Relaxed point defects in RhAl6Cu7 (P3m1)

Each is one defect in a periodic cell, named by the atoms that it adds and removes. Nearby atoms may have rearranged, and its site needn't be the most stable one. Unless it was free, the lattice is the bulk crystal's, which may come from another functional.

One Cu vacancy (Al42Cu48Rh7), relaxed in r2SCAN:
97
Lattice="-10.3122 3.5722 0 2.0624 -10.7167 0 12.3746 -14.289 12.6355" pbc="T T T"
Al -2.065 -8.333 0.945
Al -6.188 -1.194 0.945
Al -2.059 -1.19 0.945
Al -6.186 -8.337 0.97
Al 2.06 -8.335 0.97
Al -4.124 -4.761 0.97
Al 0 -4.763 0.955
Al -2.062 -10.717 2.423
Al 2.071 -10.717 2.436
Al -4.129 -7.137 2.436
Al 0 -7.143 2.446
Al -6.192 -3.58 2.436
Al -2.061 -3.573 2.446
Al 2.061 -3.573 2.446
Cu 0.004 -11.908 3.42
Cu -2.064 -8.332 3.42
Cu 0 -4.763 3.433
Cu -6.19 -1.194 3.42
Cu 4.125 -11.894 3.46
Cu 2.074 -8.343 3.46
Cu -4.137 -4.77 3.46
Al -4.122 -9.537 4.21
Al -0.011 -9.523 4.21
Al -4.117 -2.374 4.21
Al 2.058 -13.096 4.254
Al -2.062 -5.959 4.254
Al 2.066 -5.951 4.254
Al 4.125 -9.526 4.393
Cu -2.062 -10.717 4.948
Cu 2.031 -10.704 4.946
Cu -4.12 -7.178 4.946
Cu 4.151 -7.124 4.946
Cu 4.13 -14.272 4.982
Cu 0.012 -7.158 4.982
Cu -2.08 -3.576 4.982
Cu 6.204 -15.489 5.894
Cu -0.001 -11.889 5.894
Cu 4.082 -11.867 5.941
Cu -2.078 -8.345 5.894
Cu 2.119 -8.319 5.941
Cu -4.139 -4.82 5.941
Cu 0 -4.763 5.892
Cu 8.267 -16.676 6.693
Cu 4.131 -16.596 6.744
Cu 1.995 -13.13 6.744
Cu 6.174 -13.11 6.693
Cu -0.004 -9.509 6.693
Cu -2.001 -5.996 6.744
Cu 4.125 -9.526 6.972
Cu 6.186 -17.809 7.478
Cu -0.067 -14.357 7.51
Cu 8.25 -14.289 7.472
Cu 4.1 -14.197 7.51
Cu 2.018 -10.744 7.478
Cu 6.233 -10.742 7.478
Cu 0.092 -7.168 7.51
Al 2.062 -15.48 8.349
Al 6.156 -15.442 8.344
Al -0.017 -11.953 8.344
Al 8.298 -11.899 8.344
Al 8.144 -19.11 8.388
Al 4.127 -11.787 8.388
Al 2.166 -8.398 8.388
Cu 10.275 -20.22 9.233
Cu 4.124 -16.714 9.233
Cu 8.205 -16.691 9.186
Cu 2.101 -13.077 9.233
Cu 6.192 -13.05 9.186
Cu 0.04 -9.554 9.186
Al 2.038 -17.87 10.045
Al 6.188 -17.94 10.033
Al 10.317 -17.836 10.045
Al 4.144 -14.306 10.045
Al 8.25 -14.289 10.029
Al 2.13 -10.677 10.033
Al 6.119 -10.678 10.033
Cu 4.114 -19.038 10.99
Cu 8.268 -19.049 10.99
Cu 2.062 -15.48 10.983
Cu 6.195 -15.517 10.969
Cu 10.341 -15.455 10.969
Cu 4.118 -11.924 10.99
Cu 8.214 -11.895 10.969
Al 10.319 -20.251 11.973
Al 6.187 -20.243 11.978
Al 4.129 -16.66 11.973
Al 8.256 -16.665 11.95
Al 2.051 -13.1 11.973
Al 6.189 -13.106 11.95
Al 10.304 -13.096 11.95
Rh 8.24 -21.433 12.56
Rh 12.39 -21.441 12.569
Rh 6.192 -17.87 12.56
Rh 10.298 -17.871 12.569
Rh 4.124 -14.272 12.569
Rh 8.25 -14.289 12.557
Rh 2.068 -10.709 12.56
